Relaxed crystal structures

BOF (P21), relaxed in r2SCAN+D4:
{"group": "P2_1", "cell": {"a": 5.676, "b": 4.344, "c": 3.55, "beta": 128.22}, "sites": [["B", "2a", 0.1112, 0.311, 0.0125], ["O", "2a", 0.0831, -0.0009, -0.0048], ["F", "2a", 0.3362, 0.4215, 0.032]]}

BOF (Pmn21), relaxed in HSE06+D3:
{"group": "Pmn2_1", "cell": {"a": 2.476, "b": 5.728, "c": 3.833}, "sites": [["B", "2a", 0, 0.1143, 0.5], ["O", "2a", 0, 0.9353, 0.2043], ["F", "2a", 0, 0.3293, 0.3722]]}
